Relaxed surfaces of ZrTiC2 (R-3m)

Miller indices refer to the conventional cell with roughly a = 3.2 Å, c = 15.6 Å. A slab's termination, or an adsorbate's site, needn't be the most stable one. Unless it was free, the lattice is the bulk crystal's, which may come from another functional.

A (10-14) slab (14 C, 7 Ti and 7 Zr atoms), relaxed in r2SCAN:
28
Lattice="3.209 0 0 0 6.3947 0 0 0 28.6845" pbc="T T F"
C 0 3.253 7.524
Zr 1.604 1.559 7.562
C 0 6.293 7.581
Ti 1.604 4.792 7.702
C 1.604 1.51 9.814
Zr 0 3.16 9.832
C 1.604 4.843 9.772
Ti 0 6.386 9.829
C 0 0.058 12.018
Ti 1.604 1.587 12.084
C 0 3.12 12.119
Zr 1.604 4.785 12.087
Zr 0 0 14.342
C 1.604 1.664 14.287
Ti 0 3.197 14.342
C 1.604 4.731 14.398
Zr 1.604 1.609 16.598
C 0 3.274 16.566
Ti 1.604 4.808 16.601
C 0 6.336 16.667
Ti 0 0.009 18.856
C 1.604 1.551 18.913
Zr 0 3.235 18.852
C 1.604 4.884 18.87
Ti 1.604 1.603 20.982
C 0 0.102 21.103
Zr 1.604 4.836 21.123
C 0 3.142 21.16
